Relaxed structures: P-3m1 Ta2C(01-11) on P-6m2 TaN(10-10)

3 cells of Ta2C(01-11) on 6 of TaN(10-10), with [11-2-3] along [0001]; the film is strained by +0.9% and −4.0% in the plane and +1.4% along its normal. The learned potential PET-MAD placed the film on the substrate, for up to three pairs of terminations. DFT then relaxed up to 6 Å on each side of the interface, with the rest of the substrate held and the rest of the film rigid, and the same atoms of each slab alone.

The interface (15 C, 30 N and 60 Ta atoms), relaxed in r2SCAN+rVV10:
105
Lattice="-5.7615 0 0 -2.8808 -8.7915 0 0 0 35.84" pbc="T T F"
Ta -5.761 -8.79 6.647
Ta -2.88 -8.79 6.647
Ta -5.761 -5.859 6.647
Ta -2.88 -5.859 6.647
Ta -5.761 -2.929 6.647
Ta -2.88 -2.929 6.647
N -7.203 -7.325 7.482
N -4.322 -7.325 7.482
N -4.322 -4.394 7.482
N -1.442 -4.394 7.482
N -4.322 -1.464 7.482
N -1.442 -1.464 7.482
Ta -5.76 -7.326 9.165
Ta -2.879 -7.326 9.165
Ta -5.76 -4.396 9.165
Ta -2.879 -4.396 9.165
Ta -5.76 -1.465 9.165
Ta -2.879 -1.465 9.165
N -7.205 -5.862 10.016
N -4.324 -5.862 10.016
N -4.324 -2.932 10.016
N -1.443 -2.932 10.016
N -4.324 -0.001 10.016
N -1.443 -0.001 10.016
Ta -5.761 -5.861 11.699
Ta -2.881 -5.861 11.699
Ta -5.761 -2.93 11.699
Ta -2.881 -2.93 11.699
Ta -2.881 0 11.699
Ta 0 0 11.699
N -7.202 -7.326 12.545
N -4.321 -7.326 12.545
N -4.321 -4.396 12.545
N -1.44 -4.396 12.545
N -4.321 -1.465 12.545
N -1.44 -1.465 12.545
Ta -5.758 -7.328 14.239
Ta -2.877 -7.324 14.243
Ta -5.759 -4.398 14.233
Ta -5.764 -1.463 14.236
Ta -2.884 -1.466 14.248
Ta -2.878 -4.392 14.251
N -4.312 -8.785 15.094
N -7.202 -5.863 15.076
N -4.295 -5.852 15.098
N -4.324 -2.94 15.091
N -1.448 -2.926 15.081
N -4.333 -0.008 15.082
Ta -2.898 -8.788 16.804
Ta -5.74 -5.899 16.782
Ta -2.85 -5.847 16.812
Ta -5.781 -2.954 16.753
Ta -2.896 -2.903 16.843
Ta -2.882 -0.008 16.805
N -7.183 -7.359 17.402
N -4.399 -1.491 17.442
N -4.252 -7.262 17.497
N -7.141 -4.406 17.452
N -1.499 -1.425 17.513
N -4.336 -4.391 17.659
Ta -6.041 -4.641 19.367
Ta -5.035 -1.799 19.406
Ta -6.967 -7.62 19.452
C -3.056 -8.725 19.605
Ta -4.084 -6.88 19.631
C -2.197 -5.793 19.613
C -1.165 -2.854 19.741
Ta -2.093 -1.003 19.692
Ta -3.098 -3.921 19.808
Ta -2.898 -8.767 21.803
Ta -1.955 -5.848 21.795
Ta -0.985 -2.909 21.836
C -3.856 -6.881 21.958
C -2.91 -3.945 21.97
C -1.929 -1.013 21.961
Ta -5.762 -7.904 22.164
Ta -4.826 -5 22.169
Ta -3.85 -2.04 22.189
Ta -3.599 -6.947 24.147
Ta -2.639 -4.016 24.147
Ta -1.679 -1.085 24.147
C -5.538 -7.995 24.365
C -4.577 -5.065 24.365
C -3.617 -2.134 24.365
Ta -6.515 -6.115 24.587
Ta -5.554 -3.185 24.587
Ta -4.594 -0.254 24.587
Ta -5.291 -8.096 26.561
Ta -4.331 -5.166 26.561
Ta -3.371 -2.235 26.561
C -6.253 -6.194 26.763
C -5.293 -3.263 26.763
C -4.332 -0.333 26.763
Ta -2.411 -7.224 26.912
Ta -1.451 -4.293 26.912
Ta -0.491 -1.363 26.912
Ta -6.114 -6.243 28.887
Ta -5.154 -3.312 28.887
Ta -4.194 -0.382 28.887
Ta -4.075 -8.306 29.191
C -7.99 -7.268 29.213
Ta -3.115 -5.375 29.191
C -7.029 -4.337 29.213
Ta -2.155 -2.445 29.191
C -6.069 -1.407 29.213

The strained slab of P-3m1 Ta2C(01-11) alone (15 C and 30 Ta atoms), relaxed in r2SCAN+rVV10:
45
Lattice="-5.7615 0 0 -2.8808 -8.7915 0 0 0 23.04" pbc="T T F"
C -2.909 -8.782 6.63
C -1.949 -5.851 6.63
C -0.989 -2.921 6.63
Ta -6.787 -7.748 6.677
Ta -5.827 -4.818 6.677
Ta -4.867 -1.887 6.677
Ta -3.813 -6.886 6.995
Ta -2.853 -3.955 6.995
Ta -1.892 -1.025 6.995
Ta -7.464 -5.902 8.952
Ta -6.504 -2.972 8.952
Ta -5.543 -0.041 8.952
C -3.628 -6.939 9.14
C -2.668 -4.008 9.14
C -1.708 -1.078 9.14
Ta -5.553 -7.972 9.349
Ta -4.592 -5.041 9.349
Ta -3.632 -2.111 9.349
Ta -3.362 -7.006 11.302
Ta -2.402 -4.076 11.302
Ta -1.442 -1.145 11.302
C -5.301 -8.055 11.52
C -4.34 -5.124 11.52
C -3.38 -2.194 11.52
Ta -6.278 -6.175 11.742
Ta -5.317 -3.244 11.742
Ta -4.357 -0.314 11.742
Ta -5.054 -8.156 13.716
Ta -4.094 -5.225 13.716
Ta -3.134 -2.295 13.716
C -6.016 -6.253 13.918
C -5.055 -3.323 13.918
C -4.095 -0.392 13.918
Ta -7.936 -7.283 14.066
Ta -6.975 -4.353 14.066
Ta -6.015 -1.422 14.066
Ta -5.877 -6.302 16.041
Ta -4.917 -3.372 16.041
Ta -3.957 -0.441 16.041
Ta -3.838 -8.365 16.346
Ta -2.878 -5.435 16.346
Ta -1.918 -2.504 16.346
C -7.753 -7.327 16.368
C -6.792 -4.397 16.368
C -5.832 -1.466 16.368
